Relaxed structures: Fm-3m Ir2P(100) on I4/mmm Ba3In2O6(001)

5 cells of Ir2P(100) on 4 of Ba3In2O6(001), with [031] along [010]; the film is strained by −4.1% and −4.1% in the plane and +1.3% along its normal. The learned potential PET-MAD placed the film on the substrate, for up to three pairs of terminations. DFT then relaxed up to 6 Å on each side of the interface, with the rest of the substrate held and the rest of the film rigid, and the same atoms of each slab alone.

The interface (36 Ba, 24 In, 50 Ir, 72 O and 25 P atoms), relaxed in r2SCAN+rVV10:
207
Lattice="8.3855 0 0 0 8.3855 0 0 0 60.48" pbc="T T F"
O 2.092 2.101 7.606
O 6.285 2.101 7.606
O 2.092 6.294 7.606
O 6.285 6.294 7.606
Ba 0.002 4.19 7.927
Ba 4.194 4.19 7.927
Ba 0.002 8.383 7.927
Ba 4.194 8.383 7.927
In 2.096 2.098 9.665
In 6.289 2.098 9.665
In 2.096 6.29 9.665
In 6.289 6.29 9.665
O 2.096 0.001 10.066
O 6.288 0.001 10.066
O -0.001 2.096 10.063
O 4.192 2.096 10.063
O 2.096 4.193 10.066
O 6.288 4.193 10.066
O -0.001 6.288 10.063
O 4.192 6.288 10.063
Ba 4.192 4.191 11.874
Ba 8.384 4.191 11.874
Ba 4.192 8.384 11.874
Ba 8.384 8.384 11.874
O 2.096 0 13.688
O 6.289 0 13.688
O 0 2.096 13.688
O 4.193 2.096 13.688
O 2.096 4.193 13.688
O 6.289 4.193 13.688
O 0 6.289 13.688
O 4.193 6.289 13.688
In 2.096 2.096 14.082
In 6.289 2.096 14.082
In 2.096 6.289 14.082
In 6.289 6.289 14.082
Ba 0 0 15.826
Ba 4.193 0 15.826
Ba 0 4.193 15.826
Ba 4.193 4.193 15.826
O 2.096 2.096 16.164
O 6.289 2.096 16.164
O 2.096 6.289 16.164
O 6.289 6.289 16.164
O 0 0 18.372
O 4.193 0 18.372
O 0 4.193 18.372
O 4.193 4.193 18.372
Ba 2.096 2.096 18.71
Ba 6.289 2.096 18.71
Ba 2.096 6.289 18.71
Ba 6.289 6.289 18.71
In 0 0 20.454
In 4.193 0 20.454
In 0 4.193 20.454
In 4.193 4.193 20.454
O 2.096 0 20.848
O 6.289 0 20.848
O 0 2.096 20.848
O 4.193 2.096 20.848
O 2.096 4.193 20.848
O 6.289 4.193 20.848
O 0 6.289 20.848
O 4.193 6.289 20.848
Ba 2.096 2.096 22.654
Ba 6.289 2.096 22.654
Ba 2.096 6.289 22.654
Ba 6.289 6.289 22.654
O 2.096 0 24.46
O 6.289 0 24.46
O 0 2.096 24.46
O 4.193 2.096 24.46
O 2.096 4.193 24.46
O 6.289 4.193 24.46
O 0 6.289 24.46
O 4.193 6.289 24.46
In 0 0 24.854
In 4.193 0 24.854
In 0 4.193 24.854
In 4.193 4.193 24.854
Ba 2.096 2.096 26.598
Ba 6.289 2.096 26.598
Ba 2.096 6.289 26.598
Ba 6.289 6.289 26.598
O 0 0 26.936
O 4.193 0 26.936
O 0 4.193 26.936
O 4.193 4.193 26.936
O 2.096 2.096 29.144
O 6.289 2.096 29.144
O 2.096 6.289 29.144
O 6.289 6.289 29.144
Ba 0 0 29.482
Ba 4.193 0 29.482
Ba 0 4.193 29.482
Ba 4.193 4.193 29.482
In 2.096 2.096 31.226
In 6.289 2.096 31.226
In 2.096 6.289 31.226
In 6.289 6.289 31.226
O 2.096 0 31.621
O 6.289 0 31.621
O 0 2.096 31.621
O 4.193 2.096 31.621
O 2.096 4.193 31.621
O 6.289 4.193 31.621
O 0 6.289 31.621
O 4.193 6.289 31.621
Ba 4.206 4.209 33.417
Ba 8.361 4.223 33.416
Ba 4.2 8.382 33.415
Ba 8.361 8.376 33.428
O 8.342 2.138 35.072
O 6.265 0.007 35.178
O 2.087 4.217 35.154
O 4.204 6.28 35.206
O 2.093 8.384 35.16
O 4.185 2.125 35.263
O 6.274 4.218 35.437
O 8.372 6.272 35.39
In 2.053 2.09 35.516
In 6.283 2.086 35.497
In 2.093 6.313 35.474
In 6.282 6.351 35.747
Ba 4.074 4.191 37.326
Ba 0.063 4.142 37.398
O 1.879 2.159 37.541
O 2.333 6.282 37.55
Ba 4.116 8.38 37.508
O 6.49 1.955 37.597
Ba 0.133 0.133 37.714
O 6.073 6.539 37.826
Ir 5.822 2.275 39.358
Ir 2.171 6.127 39.514
Ir 6.67 6.546 39.944
P 0.231 5.665 40.48
Ir 4.329 5.15 40.669
Ir 2.532 8.374 40.735
Ir 3.586 2.474 40.776
Ir 1.177 3.613 40.773
Ir 6.817 4.027 40.837
Ir 5.288 0.406 40.993
Ir 7.828 1.534 41.079
P 3.925 7.009 41.846
P 7.179 7.771 41.756
P 1.667 1.681 42.024
Ir 1.88 5.857 42.133
P 5.063 3.465 42.205
Ir 5.998 1.752 43.445
Ir 8.129 6.543 43.398
Ir 3.359 2.501 43.52
Ir 0.926 3.64 43.501
Ir 4.123 5.149 43.513
Ir 5.412 7.572 43.506
Ir 2.699 8.225 43.534
Ir 0.173 0.914 43.578
Ir 6.763 4.343 43.551
P 4.34 0.885 44.882
P 7.664 2.613 44.88
P 2.59 4.251 44.931
P 5.986 5.919 44.957
P 0.993 7.599 44.962
Ir 2.636 0.058 46.33
Ir 0.12 0.896 46.33
Ir 5.99 1.735 46.33
Ir 3.474 2.573 46.33
Ir 0.959 3.412 46.33
Ir 6.829 4.25 46.33
Ir 4.313 5.089 46.33
Ir 1.797 5.927 46.33
Ir 7.667 6.766 46.33
Ir 5.152 7.604 46.33
P 6.829 0.058 47.731
P 1.797 1.735 47.731
P 5.152 3.412 47.731
P 0.12 5.089 47.731
P 3.474 6.766 47.731
Ir 2.636 0.056 49.115
Ir 0.12 0.895 49.113
Ir 5.99 1.733 49.115
Ir 3.475 2.572 49.113
Ir 0.959 3.411 49.115
Ir 6.829 4.249 49.113
Ir 4.313 5.088 49.115
Ir 1.798 5.926 49.113
Ir 7.667 6.765 49.115
Ir 5.152 7.604 49.113
P 4.313 0.895 50.547
P 7.668 2.572 50.547
P 2.636 4.249 50.547
P 5.99 5.926 50.547
P 0.959 7.603 50.547
Ir 2.636 0.055 51.933
Ir 0.121 0.893 51.933
Ir 5.99 1.732 51.933
Ir 3.475 2.57 51.933
Ir 0.959 3.409 51.933
Ir 6.829 4.247 51.933
Ir 4.313 5.086 51.933
Ir 1.798 5.924 51.933
Ir 7.668 6.763 51.933
Ir 5.152 7.601 51.933
P 6.827 0.053 53.291
P 1.796 1.731 53.291
P 5.15 3.408 53.291
P 0.119 5.085 53.291
P 3.473 6.762 53.291

The strained slab of Fm-3m Ir2P(100) alone (50 Ir and 25 P atoms), relaxed in r2SCAN+rVV10:
75
Lattice="8.3855 0 0 0 8.3855 0 0 0 25.6" pbc="T T F"
Ir 2.586 0.2 6.489
Ir 0.07 1.039 6.49
Ir 5.941 1.878 6.489
Ir 3.424 2.716 6.49
Ir 0.909 3.555 6.489
Ir 6.778 4.394 6.49
Ir 4.263 5.231 6.489
Ir 1.747 6.071 6.49
Ir 7.617 6.909 6.489
Ir 5.101 7.747 6.49
P 6.778 0.2 7.842
P 1.747 1.878 7.842
P 5.101 3.554 7.842
P 0.07 5.231 7.842
P 3.424 6.909 7.842
Ir 2.586 0.2 9.28
Ir 0.07 1.039 9.28
Ir 5.94 1.877 9.28
Ir 3.424 2.716 9.28
Ir 0.908 3.554 9.28
Ir 6.778 4.393 9.28
Ir 4.263 5.231 9.28
Ir 1.747 6.07 9.28
Ir 7.617 6.908 9.28
Ir 5.101 7.747 9.28
P 4.263 1.039 10.679
P 7.617 2.716 10.679
P 2.586 4.393 10.679
P 5.94 6.07 10.679
P 0.908 7.747 10.679
Ir 2.586 0.2 12.08
Ir 0.07 1.039 12.08
Ir 5.94 1.877 12.08
Ir 3.424 2.716 12.08
Ir 0.908 3.554 12.08
Ir 6.778 4.393 12.08
Ir 4.263 5.231 12.08
Ir 1.747 6.07 12.08
Ir 7.617 6.908 12.08
Ir 5.101 7.747 12.08
P 6.778 0.2 13.481
P 1.747 1.877 13.481
P 5.101 3.554 13.481
P 0.07 5.231 13.481
P 3.424 6.908 13.481
Ir 2.586 0.199 14.864
Ir 0.07 1.038 14.863
Ir 5.94 1.876 14.864
Ir 3.424 2.715 14.863
Ir 0.908 3.553 14.864
Ir 6.778 4.392 14.863
Ir 4.263 5.23 14.864
Ir 1.747 6.069 14.863
Ir 7.617 6.907 14.864
Ir 5.101 7.746 14.863
P 4.263 1.038 16.296
P 7.617 2.715 16.296
P 2.586 4.392 16.296
P 5.94 6.069 16.296
P 0.909 7.746 16.296
Ir 2.586 0.197 17.683
Ir 0.07 1.035 17.683
Ir 5.94 1.874 17.683
Ir 3.425 2.712 17.683
Ir 0.909 3.551 17.683
Ir 6.779 4.389 17.683
Ir 4.263 5.228 17.683
Ir 1.747 6.066 17.683
Ir 7.617 6.905 17.683
Ir 5.102 7.744 17.683
P 6.777 0.196 19.04
P 1.746 1.873 19.04
P 5.1 3.55 19.04
P 0.069 5.227 19.04
P 3.423 6.904 19.04

The interface (36 Ba, 24 In, 50 Ir, 72 O and 25 P atoms), relaxed in r2SCAN+rVV10:
207
Lattice="8.3855 0 0 0 8.3855 0 0 0 60.48" pbc="T T F"
O 2.092 2.101 7.69
O 6.285 2.101 7.69
O 2.092 6.294 7.69
O 6.285 6.294 7.69
Ba 0.002 4.19 8.011
Ba 4.194 4.19 8.011
Ba 0.002 8.383 8.011
Ba 4.194 8.383 8.011
In 2.096 2.098 9.749
In 6.289 2.098 9.749
In 2.096 6.29 9.749
In 6.289 6.29 9.749
O 2.096 0.001 10.149
O 6.288 0.001 10.149
O -0.001 2.096 10.146
O 4.192 2.096 10.146
O 2.096 4.193 10.149
O 6.288 4.193 10.149
O -0.001 6.288 10.146
O 4.192 6.288 10.146
Ba 4.192 4.191 11.957
Ba 8.384 4.191 11.957
Ba 4.192 8.384 11.957
Ba 8.384 8.384 11.957
O 2.096 0 13.771
O 6.289 0 13.771
O 0 2.096 13.771
O 4.193 2.096 13.771
O 2.096 4.193 13.771
O 6.289 4.193 13.771
O 0 6.289 13.771
O 4.193 6.289 13.771
In 2.096 2.096 14.165
In 6.289 2.096 14.165
In 2.096 6.289 14.165
In 6.289 6.289 14.165
Ba 0 0 15.909
Ba 4.193 0 15.909
Ba 0 4.193 15.909
Ba 4.193 4.193 15.909
O 2.096 2.096 16.247
O 6.289 2.096 16.247
O 2.096 6.289 16.247
O 6.289 6.289 16.247
O 0 0 18.455
O 4.193 0 18.455
O 0 4.193 18.455
O 4.193 4.193 18.455
Ba 2.096 2.096 18.793
Ba 6.289 2.096 18.793
Ba 2.096 6.289 18.793
Ba 6.289 6.289 18.793
In 0 0 20.537
In 4.193 0 20.537
In 0 4.193 20.537
In 4.193 4.193 20.537
O 2.096 0 20.931
O 6.289 0 20.931
O 0 2.096 20.931
O 4.193 2.096 20.931
O 2.096 4.193 20.931
O 6.289 4.193 20.931
O 0 6.289 20.931
O 4.193 6.289 20.931
Ba 2.096 2.096 22.738
Ba 6.289 2.096 22.738
Ba 2.096 6.289 22.738
Ba 6.289 6.289 22.738
O 2.096 0 24.544
O 6.289 0 24.544
O 0 2.096 24.544
O 4.193 2.096 24.544
O 2.096 4.193 24.544
O 6.289 4.193 24.544
O 0 6.289 24.544
O 4.193 6.289 24.544
In 0 0 24.938
In 4.193 0 24.938
In 0 4.193 24.938
In 4.193 4.193 24.938
Ba 2.096 2.096 26.682
Ba 6.289 2.096 26.682
Ba 2.096 6.289 26.682
Ba 6.289 6.289 26.682
O 0 0 27.02
O 4.193 0 27.02
O 0 4.193 27.02
O 4.193 4.193 27.02
O 2.096 2.096 29.228
O 6.289 2.096 29.228
O 2.096 6.289 29.228
O 6.289 6.289 29.228
Ba 0 0 29.566
Ba 4.193 0 29.566
Ba 0 4.193 29.566
Ba 4.193 4.193 29.566
In 2.096 2.096 31.31
In 6.289 2.096 31.31
In 2.096 6.289 31.31
In 6.289 6.289 31.31
O 2.096 0 31.704
O 6.289 0 31.704
O 0 2.096 31.704
O 4.193 2.096 31.704
O 2.096 4.193 31.704
O 6.289 4.193 31.704
O 0 6.289 31.704
O 4.193 6.289 31.704
Ba 0.002 0.013 33.499
Ba 4.176 0.005 33.5
Ba 0.01 4.199 33.52
Ba 4.193 4.173 33.522
O 4.161 6.253 35.13
O 6.264 0.006 35.157
O 6.302 4.16 35.241
O 2.084 0.074 35.31
O 0.053 2.125 35.322
O 0.013 6.3 35.27
O 4.159 2.111 35.563
O 2.076 4.178 35.615
In 6.264 6.294 35.57
In 2.093 2.104 35.697
In 6.3 2.063 35.685
In 2.099 6.347 35.692
Ba 8.051 4.072 37.559
Ba 4.049 4.571 37.635
O 6.211 6.298 37.611
Ba 0.029 8.149 37.602
Ba 4.443 0.08 37.67
O 6.574 1.904 37.688
O 2.322 6.558 37.696
O 2.047 2 38.541
P 2.055 1.993 40.125
P 7.006 0.314 40.331
P 5.515 3.65 40.28
P 0.407 5.435 40.291
P 3.742 6.929 40.327
Ir 2.886 0.322 41.507
Ir 0.397 1.169 41.522
Ir 3.735 2.808 41.49
Ir 1.247 3.659 41.51
Ir 6.252 1.991 41.703
Ir 7.133 4.515 41.658
Ir 4.599 5.299 41.679
Ir 2.068 6.181 41.705
Ir 7.925 7.046 41.681
Ir 5.386 7.842 41.702
P 4.536 1.161 43.046
P 7.973 2.825 43.041
P 2.898 4.459 43.041
P 1.233 7.897 43.047
P 6.264 6.171 43.1
Ir 2.897 0.311 44.478
Ir 0.387 1.156 44.48
Ir 6.256 1.987 44.513
Ir 3.741 2.821 44.477
Ir 1.233 3.664 44.479
Ir 7.106 4.497 44.505
Ir 4.579 5.333 44.507
Ir 2.067 6.179 44.513
Ir 7.94 7.026 44.51
Ir 5.412 7.86 44.513
P 7.097 0.31 45.91
P 2.066 1.987 45.91
P 5.42 3.664 45.91
P 0.389 5.341 45.91
P 3.743 7.018 45.91
Ir 2.904 0.31 47.311
Ir 0.389 1.149 47.311
Ir 6.258 1.987 47.311
Ir 3.743 2.826 47.311
Ir 1.227 3.664 47.311
Ir 7.097 4.503 47.311
Ir 4.581 5.341 47.311
Ir 2.066 6.18 47.311
Ir 7.935 7.018 47.311
Ir 5.42 7.857 47.311
P 4.582 1.15 48.698
P 7.936 2.827 48.698
P 2.905 4.504 48.698
P 6.259 6.181 48.698
P 1.228 7.858 48.698
Ir 2.904 0.31 50.087
Ir 0.389 1.149 50.087
Ir 6.258 1.987 50.087
Ir 3.743 2.826 50.087
Ir 1.227 3.664 50.087
Ir 7.097 4.503 50.087
Ir 4.581 5.342 50.087
Ir 2.066 6.18 50.087
Ir 7.935 7.019 50.087
Ir 5.42 7.857 50.087
P 7.098 0.312 51.519
P 2.067 1.989 51.519
P 5.421 3.666 51.519
P 0.39 5.343 51.519
P 3.744 7.02 51.519
Ir 2.908 0.31 52.828
Ir 0.39 1.15 52.827
Ir 6.262 1.987 52.828
Ir 3.744 2.827 52.827
Ir 1.231 3.664 52.828
Ir 7.098 4.504 52.827
Ir 4.585 5.341 52.828
Ir 2.067 6.181 52.827
Ir 7.939 7.018 52.828
Ir 5.421 7.858 52.827

The strained slab of Fm-3m Ir2P(100) alone (50 Ir and 25 P atoms), relaxed in r2SCAN+rVV10:
75
Lattice="8.3855 0 0 0 8.3855 0 0 0 25.6" pbc="T T F"
P 7.087 0.313 6.486
P 2.055 1.99 6.486
P 5.41 3.667 6.486
P 0.378 5.344 6.486
P 3.732 7.021 6.486
Ir 2.894 0.313 7.851
Ir 0.378 1.151 7.851
Ir 6.248 1.99 7.851
Ir 3.732 2.829 7.851
Ir 1.217 3.667 7.851
Ir 7.087 4.506 7.851
Ir 4.571 5.344 7.851
Ir 2.055 6.183 7.851
Ir 7.925 7.021 7.851
Ir 5.41 7.86 7.851
P 4.571 1.151 9.267
P 7.925 2.829 9.267
P 2.894 4.506 9.267
P 6.248 6.183 9.267
P 1.217 7.86 9.267
Ir 2.894 0.313 10.713
Ir 0.378 1.152 10.713
Ir 6.248 1.99 10.713
Ir 3.732 2.829 10.713
Ir 1.217 3.667 10.713
Ir 7.087 4.506 10.713
Ir 4.571 5.345 10.713
Ir 2.055 6.183 10.713
Ir 7.925 7.022 10.713
Ir 5.41 7.86 10.713
P 7.087 0.313 12.124
P 2.055 1.99 12.124
P 5.41 3.668 12.124
P 0.378 5.345 12.124
P 3.733 7.022 12.124
Ir 2.894 0.313 13.525
Ir 0.378 1.152 13.525
Ir 6.248 1.99 13.525
Ir 3.733 2.829 13.525
Ir 1.217 3.668 13.525
Ir 7.087 4.506 13.525
Ir 4.571 5.345 13.525
Ir 2.055 6.183 13.525
Ir 7.925 7.022 13.525
Ir 5.41 7.86 13.525
P 4.572 1.153 14.912
P 7.926 2.83 14.912
P 2.894 4.507 14.912
P 6.249 6.184 14.912
P 1.217 7.861 14.912
Ir 2.894 0.314 16.301
Ir 0.379 1.152 16.301
Ir 6.248 1.991 16.301
Ir 3.733 2.829 16.301
Ir 1.217 3.668 16.301
Ir 7.087 4.506 16.301
Ir 4.571 5.345 16.301
Ir 2.056 6.183 16.301
Ir 7.925 7.022 16.301
Ir 5.41 7.86 16.301
P 7.088 0.315 17.733
P 2.057 1.992 17.733
P 5.411 3.67 17.733
P 0.38 5.347 17.733
P 3.734 7.024 17.733
Ir 2.898 0.313 19.042
Ir 0.38 1.153 19.041
Ir 6.252 1.99 19.042
Ir 3.734 2.83 19.041
Ir 1.221 3.667 19.042
Ir 7.088 4.508 19.041
Ir 4.575 5.344 19.042
Ir 2.057 6.185 19.041
Ir 7.929 7.021 19.042
Ir 5.411 7.862 19.041
